Relaxed crystal structures

FeTiF6 (P-1), relaxed in r2SCAN+U:
{"group": "P-1", "cell": {"a": 5.183, "b": 5.191, "c": 5.481, "alpha": 90.61, "beta": 118.03, "gamma": 119.42}, "sites": [["Fe", "1a", 0, 0, 0], ["Ti", "1g", 0, 0.5, 0.5], ["F", "2i", 0.1026, 0.8451, 0.7399], ["F", "2i", 0.1082, 0.7375, 0.267], ["F", "2i", 0.471, 0.6286, 0.7366]]}

CaFeF5 (C2/c), relaxed in r2SCAN+U:
{"group": "C2/c", "cell": {"a": 9.029, "b": 6.488, "c": 7.648, "beta": 115.17}, "sites": [["Ca", "4e", 0, 0.5447, 0.25], ["Fe", "4a", 0, 0, 0], ["F", "4e", 0, 0.9217, 0.25], ["F", "8f", 0.0127, 0.7035, 0.9707], ["F", "8f", 0.2303, 0.0222, 0.1191]]}

LiFeF4 (P21/c), relaxed in r2SCAN+U:
{"group": "P2_1/c", "cell": {"a": 5.516, "b": 4.653, "c": 5.594, "beta": 114.55}, "sites": [["Fe", "2a", 0, 0, 0], ["Li", "2d", 0.5, 0, 0.5], ["F", "4e", 0.8548, 0.2849, 0.1662], ["F", "4e", 0.3282, 0.196, 0.1398]]}

LiFeF4 (I41md), relaxed in r2SCAN+U:
{"group": "I4_1md", "cell": {"a": 6.537, "c": 6.031}, "sites": [["Fe", "4a", 0, 0, 0], ["Li", "4a", 0, 0, 0.4777], ["F", "8b", 0, 0.3029, -0.0008], ["F", "8b", 0, 0.2993, 0.4727]]}

MnFeF4 (I41md), relaxed in r2SCAN+U:
{"group": "I4_1md", "cell": {"a": 6.792, "c": 6.623}, "sites": [["Fe", "4a", 0, 0, 0], ["Mn", "4a", 0, 0, 0.4984], ["F", "8b", 0, 0.2983, 0.0004], ["F", "8b", 0, 0.3054, 0.4975]]}

NiFeF5 (C2), relaxed in r2SCAN+U:
{"group": "C2", "cell": {"a": 12.673, "b": 4.79, "c": 5.473, "beta": 104.33}, "sites": [["Fe", "4c", 0.1401, 0.24, 0.0335], ["Ni", "4c", 0.1412, 0.7348, 0.5337], ["F", "2a", 0, 0.0728, 0], ["F", "2b", 0, 0.8958, 0.5], ["F", "4c", 0.1075, 0.4042, 0.7167], ["F", "4c", 0.1045, 0.5517, 0.2036], ["F", "4c", 0.2953, 0.4115, 0.1111], ["F", "4c", 0.2981, 0.566, 0.631]]}

NaFeF4 (I41md), relaxed in r2SCAN+U:
{"group": "I4_1md", "cell": {"a": 6.793, "c": 6.542}, "sites": [["Fe", "4a", 0, 0, 0], ["Na", "4a", 0, 0, 0.4865], ["F", "8b", 0, 0.3019, 0.0215], ["F", "8b", 0, 0.3091, 0.452]]}

LiFeF4 (I41md), relaxed in HSE06:
{"group": "I4_1md", "cell": {"a": 6.561, "c": 6.077}, "sites": [["Fe", "4a", 0, 0, 0], ["Li", "4a", 0, 0, 0.4757], ["F", "8b", 0, 0.3028, 0.0022], ["F", "8b", 0, 0.3005, 0.4696]]}

LiFeF4 (Pnc2), relaxed in r2SCAN+U:
{"group": "Pnc2", "cell": {"a": 4.974, "b": 4.603, "c": 5.596}, "sites": [["Fe", "2a", 0, 0, 0.175], ["Li", "2b", 0.5, 0, 0.856], ["F", "4c", 0.159, 0.2612, 0.4094], ["F", "4c", 0.3153, 0.7773, 0.1442]]}

LiFeF4 (P21212), relaxed in r2SCAN+U:
{"group": "P2_12_12", "cell": {"a": 4.64, "b": 4.892, "c": 5.74}, "sites": [["Fe", "2a", 0, 0, 0.8805], ["Li", "2b", 0, 0.5, 0.542], ["F", "4c", 0.2436, 0.182, 0.1147], ["F", "4c", 0.215, 0.1783, 0.6433]]}
